Relaxed structures from a DFT study of CH2CHNCH2 adsorbed on Si-terminated NiSi2(111)

They can include metastable forms and reference structures, such as a clean host or a free molecule. Learned potentials proposed many of the starting structures, and made any amorphous part.

A slab (C3H5NNi36Si72), relaxed in rev-vdW-DF2 with the first 54 atoms held:
117
Lattice="11.5344 0 0 -5.7672 9.9891 0 0 0 27.5" pbc="T T F"
Si 0 2.22 6
Si 3.845 2.22 6
Si 7.69 2.22 6
Si -1.922 5.55 6
Si 1.922 5.55 6
Si 5.767 5.55 6
Si -3.845 8.879 6
Si 0 8.879 6
Si 3.845 8.879 6
Ni 1.922 1.11 6.785
Ni 5.767 1.11 6.785
Ni 9.612 1.11 6.785
Ni 0 4.44 6.785
Ni 3.845 4.44 6.785
Ni 7.69 4.44 6.785
Ni -1.922 7.769 6.785
Ni 1.922 7.769 6.785
Ni 5.767 7.769 6.785
Si 0 0 7.57
Si 3.845 0 7.57
Si 7.69 0 7.57
Si -1.922 3.33 7.57
Si 1.922 3.33 7.57
Si 5.767 3.33 7.57
Si -3.845 6.659 7.57
Si 0 6.659 7.57
Si 3.845 6.659 7.57
Si 1.922 1.11 9.139
Si 5.767 1.11 9.139
Si 9.612 1.11 9.139
Si 0 4.44 9.139
Si 3.845 4.44 9.139
Si 7.69 4.44 9.139
Si -1.922 7.769 9.139
Si 1.922 7.769 9.139
Si 5.767 7.769 9.139
Ni 0 0 9.924
Ni 3.845 0 9.924
Ni 7.69 0 9.924
Ni -1.922 3.33 9.924
Ni 1.922 3.33 9.924
Ni 5.767 3.33 9.924
Ni -3.845 6.659 9.924
Ni 0 6.659 9.924
Ni 3.845 6.659 9.924
Si 0 2.22 10.709
Si 3.845 2.22 10.709
Si 7.69 2.22 10.709
Si -1.922 5.55 10.709
Si 1.922 5.55 10.709
Si 5.767 5.55 10.709
Si -3.845 8.879 10.709
Si 0 8.879 10.709
Si 3.845 8.879 10.709
Si -1.894 3.312 12.278
Si 1.954 3.309 12.278
Si 5.799 3.314 12.283
Si -3.815 6.64 12.283
Si 0.032 6.638 12.265
Si 3.88 6.639 12.278
Si -5.735 9.973 12.278
Si -1.888 9.969 12.274
Si 1.953 9.972 12.265
Ni 3.868 8.862 13.048
Ni 0.029 2.203 13.062
Ni 3.881 2.195 13.06
Ni 7.72 2.192 13.058
Ni -1.883 5.535 13.056
Ni 1.953 5.534 13.053
Ni 5.801 5.529 13.077
Ni -3.805 8.861 13.058
Ni 0.042 8.852 13.053
Si 5.803 1.081 13.841
Si 3.877 4.416 13.838
Si 7.728 4.417 13.828
Si -1.882 7.75 13.843
Si 5.8 7.756 13.824
Si 1.954 1.092 13.853
Si 9.644 1.086 13.853
Si 0.036 4.423 13.855
Si 1.962 7.745 13.864
Si 0.052 2.19 15.447
Si 1.978 5.524 15.438
Si 0.06 8.839 15.43
Si 3.887 8.849 15.431
Si 3.899 2.182 15.46
Si 7.744 2.184 15.458
Si -1.864 5.515 15.454
Si 5.83 5.517 15.519
Si -3.785 8.853 15.457
Ni 5.822 1.057 16.131
Ni 3.887 4.408 16.12
Ni 7.757 4.397 16.092
Ni -1.854 7.742 16.135
Ni 5.808 7.763 16.097
Ni 1.974 1.082 16.162
Ni 9.668 1.076 16.16
Ni 0.061 4.407 16.16
Ni 1.981 7.734 16.179
Si -1.889 3.312 16.895
Si 1.979 3.306 16.881
Si 5.802 3.274 16.937
Si 0.044 6.631 16.883
Si 3.931 6.619 16.921
Si -3.792 6.654 16.916
Si -5.72 9.953 16.878
Si -1.863 9.951 16.891
Si 1.969 9.96 16.88
C 5.745 3.374 18.887
C 7.545 6.587 18.855
N 6.45 5.682 19.026
H 4.72 3.658 19.16
C 6.735 4.437 19.167
H -4.22 7.601 19.217
H 6.016 2.398 19.313
H 7.78 4.11 19.343
H -3.023 6.238 19.277

A slab (C3H5NNi36Si72), relaxed in rev-vdW-DF2 with the first 54 atoms held:
117
Lattice="11.5344 0 0 -5.7672 9.9891 0 0 0 27.5" pbc="T T F"
Si 0 2.22 6
Si 3.845 2.22 6
Si 7.69 2.22 6
Si -1.922 5.55 6
Si 1.922 5.55 6
Si 5.767 5.55 6
Si -3.845 8.879 6
Si 0 8.879 6
Si 3.845 8.879 6
Ni 1.922 1.11 6.785
Ni 5.767 1.11 6.785
Ni 9.612 1.11 6.785
Ni 0 4.44 6.785
Ni 3.845 4.44 6.785
Ni 7.69 4.44 6.785
Ni -1.922 7.769 6.785
Ni 1.922 7.769 6.785
Ni 5.767 7.769 6.785
Si 0 0 7.57
Si 3.845 0 7.57
Si 7.69 0 7.57
Si -1.922 3.33 7.57
Si 1.922 3.33 7.57
Si 5.767 3.33 7.57
Si -3.845 6.659 7.57
Si 0 6.659 7.57
Si 3.845 6.659 7.57
Si 1.922 1.11 9.139
Si 5.767 1.11 9.139
Si 9.612 1.11 9.139
Si 0 4.44 9.139
Si 3.845 4.44 9.139
Si 7.69 4.44 9.139
Si -1.922 7.769 9.139
Si 1.922 7.769 9.139
Si 5.767 7.769 9.139
Ni 0 0 9.924
Ni 3.845 0 9.924
Ni 7.69 0 9.924
Ni -1.922 3.33 9.924
Ni 1.922 3.33 9.924
Ni 5.767 3.33 9.924
Ni -3.845 6.659 9.924
Ni 0 6.659 9.924
Ni 3.845 6.659 9.924
Si 0 2.22 10.709
Si 3.845 2.22 10.709
Si 7.69 2.22 10.709
Si -1.922 5.55 10.709
Si 1.922 5.55 10.709
Si 5.767 5.55 10.709
Si -3.845 8.879 10.709
Si 0 8.879 10.709
Si 3.845 8.879 10.709
Si -1.887 3.308 12.275
Si 1.955 3.314 12.28
Si 5.8 3.317 12.266
Si -3.816 6.636 12.267
Si 0.032 6.643 12.279
Si 3.876 6.64 12.276
Si -5.737 9.967 12.28
Si -1.892 9.971 12.277
Si 1.952 9.968 12.279
Ni 7.721 2.209 13.048
Ni 0.036 2.198 13.072
Ni 3.891 2.211 13.053
Ni -1.895 5.525 13.05
Ni 1.959 5.53 13.063
Ni 5.802 5.53 13.068
Ni -3.814 8.842 13.053
Ni 0.028 8.862 13.064
Ni 3.879 8.854 13.061
Si 1.97 1.081 13.783
Si 9.64 1.087 13.829
Si 0.034 4.424 13.839
Si 5.809 1.093 13.85
Si 3.88 4.422 13.86
Si 7.724 4.42 13.861
Si -1.887 7.739 13.851
Si 1.954 7.749 13.859
Si 5.8 7.748 13.863
Si 3.911 2.192 15.449
Si 7.735 2.199 15.429
Si -1.877 5.513 15.433
Si 5.807 5.529 15.448
Si 0.06 2.182 15.491
Si 1.973 5.526 15.468
Si -3.787 8.835 15.451
Si 3.89 8.846 15.467
Si 0.046 8.851 15.453
Ni 2.004 1.062 16.032
Ni 9.645 1.083 16.108
Ni 0.045 4.414 16.127
Ni 5.832 1.083 16.157
Ni 3.891 4.413 16.162
Ni 7.729 4.417 16.173
Ni -1.865 7.721 16.158
Ni 1.966 7.742 16.167
Ni 5.814 7.749 16.167
Si 0.063 0.011 16.921
Si -1.873 3.289 16.884
Si 1.962 3.262 16.921
Si 5.803 3.302 16.886
Si -3.805 6.643 16.887
Si 0.047 6.614 16.89
Si 3.898 6.63 16.909
Si -1.889 9.966 16.889
Si 1.981 9.97 16.886
C 0.239 0.322 18.838
C 1.848 2.924 18.833
H 2.519 2.069 19.011
H 1.313 0.151 19.053
N -0.273 1.604 19.233
C 0.431 2.679 19.236
H 2.242 3.814 19.348
H 5.416 9.52 19.33
H -0.112 3.583 19.55

A slab (C3H5NNi36Si72), relaxed in rev-vdW-DF2 with the first 54 atoms held:
117
Lattice="11.5344 0 0 -5.7672 9.9891 0 0 0 27.5" pbc="T T F"
Si 0 2.22 6
Si 3.845 2.22 6
Si 7.69 2.22 6
Si -1.922 5.55 6
Si 1.922 5.55 6
Si 5.767 5.55 6
Si -3.845 8.879 6
Si 0 8.879 6
Si 3.845 8.879 6
Ni 1.922 1.11 6.785
Ni 5.767 1.11 6.785
Ni 9.612 1.11 6.785
Ni 0 4.44 6.785
Ni 3.845 4.44 6.785
Ni 7.69 4.44 6.785
Ni -1.922 7.769 6.785
Ni 1.922 7.769 6.785
Ni 5.767 7.769 6.785
Si 0 0 7.57
Si 3.845 0 7.57
Si 7.69 0 7.57
Si -1.922 3.33 7.57
Si 1.922 3.33 7.57
Si 5.767 3.33 7.57
Si -3.845 6.659 7.57
Si 0 6.659 7.57
Si 3.845 6.659 7.57
Si 1.922 1.11 9.139
Si 5.767 1.11 9.139
Si 9.612 1.11 9.139
Si 0 4.44 9.139
Si 3.845 4.44 9.139
Si 7.69 4.44 9.139
Si -1.922 7.769 9.139
Si 1.922 7.769 9.139
Si 5.767 7.769 9.139
Ni 0 0 9.924
Ni 3.845 0 9.924
Ni 7.69 0 9.924
Ni -1.922 3.33 9.924
Ni 1.922 3.33 9.924
Ni 5.767 3.33 9.924
Ni -3.845 6.659 9.924
Ni 0 6.659 9.924
Ni 3.845 6.659 9.924
Si 0 2.22 10.709
Si 3.845 2.22 10.709
Si 7.69 2.22 10.709
Si -1.922 5.55 10.709
Si 1.922 5.55 10.709
Si 5.767 5.55 10.709
Si -3.845 8.879 10.709
Si 0 8.879 10.709
Si 3.845 8.879 10.709
Si -1.898 3.302 12.278
Si 1.966 3.295 12.277
Si 5.8 3.313 12.28
Si 3.887 6.647 12.266
Si -3.819 6.664 12.271
Si 0.03 6.651 12.273
Si -5.726 9.948 12.279
Si -1.884 9.974 12.279
Si 1.956 9.97 12.279
Ni 0.04 2.159 13.041
Ni 1.983 5.539 13.036
Ni -1.92 5.55 13.037
Ni 3.885 2.198 13.069
Ni 7.721 2.198 13.065
Ni 5.805 5.543 13.055
Ni 3.879 8.847 13.075
Ni -3.79 8.871 13.113
Ni 0.038 8.856 13.063
Si 0.03 4.417 13.637
Si 3.892 4.42 13.835
Si 7.715 4.42 13.842
Si 1.971 1.103 13.907
Si 5.802 1.08 13.865
Si 9.644 1.077 13.853
Si -1.869 7.749 13.908
Si 1.957 7.746 13.871
Si 5.814 7.755 13.869
Si 0.054 2.149 15.449
Si -1.9 5.539 15.443
Si 1.967 5.497 15.411
Si 5.818 5.53 15.433
Si 3.909 2.19 15.475
Si 7.728 2.179 15.46
Si 3.895 8.823 15.459
Si -3.756 8.872 15.509
Si 0.064 8.862 15.455
Ni -0.006 4.379 15.819
Ni 3.898 4.413 16.131
Ni 7.722 4.408 16.145
Ni 9.652 1.043 16.16
Ni 1.985 1.131 16.248
Ni 5.825 1.075 16.178
Ni 1.967 7.7 16.194
Ni 5.846 7.75 16.178
Ni -1.817 7.726 16.253
Si -1.85 3.291 16.848
Si 5.808 3.311 16.896
Si 1.87 3.447 16.929
Si 0.107 6.494 16.941
Si -3.78 6.612 16.906
Si 3.913 6.621 16.885
Si 1.969 9.933 16.907
Si -5.716 9.975 16.914
Si -1.857 9.968 16.945
N 0.189 5.306 18.476
C 1.355 4.413 18.612
C -1.025 4.891 18.835
H 2.226 5.045 18.846
H -1.801 5.668 18.793
C -1.46 3.525 18.867
H -0.713 2.753 19.088
H 9.12 3.346 19.375
H 1.196 3.721 19.452

A slab (C3H5NNi36Si72), relaxed in rev-vdW-DF2 with the first 54 atoms held:
117
Lattice="11.5344 0 0 -5.7672 9.9891 0 0 0 27.5" pbc="T T F"
Si 0 2.22 6
Si 3.845 2.22 6
Si 7.69 2.22 6
Si -1.922 5.55 6
Si 1.922 5.55 6
Si 5.767 5.55 6
Si -3.845 8.879 6
Si 0 8.879 6
Si 3.845 8.879 6
Ni 1.922 1.11 6.785
Ni 5.767 1.11 6.785
Ni 9.612 1.11 6.785
Ni 0 4.44 6.785
Ni 3.845 4.44 6.785
Ni 7.69 4.44 6.785
Ni -1.922 7.769 6.785
Ni 1.922 7.769 6.785
Ni 5.767 7.769 6.785
Si 0 0 7.57
Si 3.845 0 7.57
Si 7.69 0 7.57
Si -1.922 3.33 7.57
Si 1.922 3.33 7.57
Si 5.767 3.33 7.57
Si -3.845 6.659 7.57
Si 0 6.659 7.57
Si 3.845 6.659 7.57
Si 1.922 1.11 9.139
Si 5.767 1.11 9.139
Si 9.612 1.11 9.139
Si 0 4.44 9.139
Si 3.845 4.44 9.139
Si 7.69 4.44 9.139
Si -1.922 7.769 9.139
Si 1.922 7.769 9.139
Si 5.767 7.769 9.139
Ni 0 0 9.924
Ni 3.845 0 9.924
Ni 7.69 0 9.924
Ni -1.922 3.33 9.924
Ni 1.922 3.33 9.924
Ni 5.767 3.33 9.924
Ni -3.845 6.659 9.924
Ni 0 6.659 9.924
Ni 3.845 6.659 9.924
Si 0 2.22 10.709
Si 3.845 2.22 10.709
Si 7.69 2.22 10.709
Si -1.922 5.55 10.709
Si 1.922 5.55 10.709
Si 5.767 5.55 10.709
Si -3.845 8.879 10.709
Si 0 8.879 10.709
Si 3.845 8.879 10.709
Si -1.891 3.306 12.266
Si 1.958 3.31 12.283
Si 5.797 3.309 12.278
Si -3.812 6.641 12.266
Si 0.033 6.64 12.274
Si 3.879 6.643 12.277
Si -5.73 9.97 12.279
Si -1.889 9.972 12.284
Si 1.956 9.969 12.277
Ni -1.892 5.522 13.048
Ni 0.032 2.204 13.056
Ni 3.88 2.199 13.078
Ni 7.726 2.204 13.057
Ni 1.956 5.532 13.057
Ni 5.811 5.53 13.053
Ni -3.806 8.85 13.06
Ni 0.034 8.855 13.061
Ni 3.885 8.863 13.06
Si 1.957 1.085 13.821
Si 5.808 1.085 13.842
Si 0.036 4.42 13.835
Si 3.885 4.425 13.835
Si -1.884 7.739 13.837
Si 9.65 1.091 13.857
Si 7.727 4.417 13.856
Si 5.806 7.746 13.857
Si 1.968 7.752 13.851
Si 7.75 2.192 15.439
Si -1.87 5.512 15.421
Si 5.833 5.516 15.434
Si 3.913 8.851 15.447
Si 0.054 2.187 15.459
Si 3.897 2.183 15.515
Si 1.978 5.525 15.456
Si -3.785 8.844 15.466
Si 0.064 8.84 15.457
Ni 1.967 1.07 16.081
Ni 5.84 1.078 16.128
Ni 0.044 4.419 16.124
Ni 3.913 4.424 16.116
Ni -1.859 7.714 16.125
Ni 9.665 1.079 16.166
Ni 7.75 4.407 16.169
Ni 1.99 7.741 16.159
Ni 5.826 7.729 16.165
Si -1.855 3.305 16.879
Si 1.969 3.326 16.918
Si 5.815 3.295 16.896
Si -3.776 6.631 16.88
Si 0.052 6.622 16.889
Si 3.906 6.622 16.881
Si -1.841 9.923 16.923
Si -5.691 9.967 16.906
Si 1.978 9.961 16.882
C 3.847 0.063 18.876
C 1.994 3.246 18.867
N 2.778 0.996 19.051
C 3.042 2.248 19.163
H 0.993 2.889 19.154
H 4.837 0.392 19.251
H 4.083 2.613 19.293
H 2.186 4.251 19.267
H -2.175 9.06 19.279

A slab (C3H5NNi36Si72), relaxed in rev-vdW-DF2 with the first 54 atoms held:
117
Lattice="11.5344 0 0 -5.7672 9.9891 0 0 0 27.5" pbc="T T F"
Si 0 2.22 6
Si 3.845 2.22 6
Si 7.69 2.22 6
Si -1.922 5.55 6
Si 1.922 5.55 6
Si 5.767 5.55 6
Si -3.845 8.879 6
Si 0 8.879 6
Si 3.845 8.879 6
Ni 1.922 1.11 6.785
Ni 5.767 1.11 6.785
Ni 9.612 1.11 6.785
Ni 0 4.44 6.785
Ni 3.845 4.44 6.785
Ni 7.69 4.44 6.785
Ni -1.922 7.769 6.785
Ni 1.922 7.769 6.785
Ni 5.767 7.769 6.785
Si 0 0 7.57
Si 3.845 0 7.57
Si 7.69 0 7.57
Si -1.922 3.33 7.57
Si 1.922 3.33 7.57
Si 5.767 3.33 7.57
Si -3.845 6.659 7.57
Si 0 6.659 7.57
Si 3.845 6.659 7.57
Si 1.922 1.11 9.139
Si 5.767 1.11 9.139
Si 9.612 1.11 9.139
Si 0 4.44 9.139
Si 3.845 4.44 9.139
Si 7.69 4.44 9.139
Si -1.922 7.769 9.139
Si 1.922 7.769 9.139
Si 5.767 7.769 9.139
Ni 0 0 9.924
Ni 3.845 0 9.924
Ni 7.69 0 9.924
Ni -1.922 3.33 9.924
Ni 1.922 3.33 9.924
Ni 5.767 3.33 9.924
Ni -3.845 6.659 9.924
Ni 0 6.659 9.924
Ni 3.845 6.659 9.924
Si 0 2.22 10.709
Si 3.845 2.22 10.709
Si 7.69 2.22 10.709
Si -1.922 5.55 10.709
Si 1.922 5.55 10.709
Si 5.767 5.55 10.709
Si -3.845 8.879 10.709
Si 0 8.879 10.709
Si 3.845 8.879 10.709
Si -1.886 3.308 12.275
Si 1.956 3.314 12.28
Si 5.801 3.317 12.266
Si -3.815 6.636 12.266
Si 0.033 6.643 12.279
Si 3.876 6.64 12.276
Si -5.737 9.967 12.28
Si -1.891 9.971 12.277
Si 1.953 9.968 12.279
Ni 7.722 2.209 13.048
Ni 0.037 2.198 13.072
Ni 3.892 2.212 13.053
Ni -1.894 5.525 13.05
Ni 1.96 5.53 13.063
Ni 5.803 5.53 13.067
Ni -3.813 8.842 13.053
Ni 0.029 8.862 13.064
Ni 3.88 8.854 13.061
Si 1.971 1.082 13.783
Si 9.641 1.087 13.829
Si 0.035 4.424 13.839
Si 5.81 1.093 13.85
Si 3.881 4.422 13.86
Si 7.725 4.42 13.861
Si -1.886 7.739 13.851
Si 1.955 7.75 13.859
Si 5.801 7.748 13.862
Si 3.913 2.192 15.449
Si 7.737 2.199 15.429
Si -1.875 5.514 15.433
Si 5.808 5.529 15.448
Si 0.061 2.182 15.49
Si 1.974 5.526 15.468
Si -3.786 8.835 15.451
Si 3.891 8.846 15.467
Si 0.047 8.852 15.453
Ni 2.006 1.062 16.031
Ni 9.647 1.083 16.109
Ni 0.046 4.414 16.127
Ni 5.834 1.083 16.157
Ni 3.892 4.413 16.161
Ni 7.73 4.417 16.173
Ni -1.864 7.721 16.158
Ni 1.967 7.742 16.167
Ni 5.816 7.748 16.166
Si 0.066 0.011 16.92
Si -1.871 3.289 16.884
Si 1.963 3.263 16.92
Si 5.804 3.302 16.886
Si -3.803 6.644 16.887
Si 0.048 6.614 16.89
Si 3.899 6.631 16.909
Si -1.888 9.966 16.89
Si 1.982 9.97 16.887
C 0.248 0.319 18.836
C 1.847 2.925 18.832
H 1.324 0.155 19.046
H 2.519 2.071 19.011
N -0.269 1.599 19.234
C 0.431 2.676 19.236
H 2.24 3.816 19.347
H 5.432 9.513 19.331
H -0.114 3.578 19.551
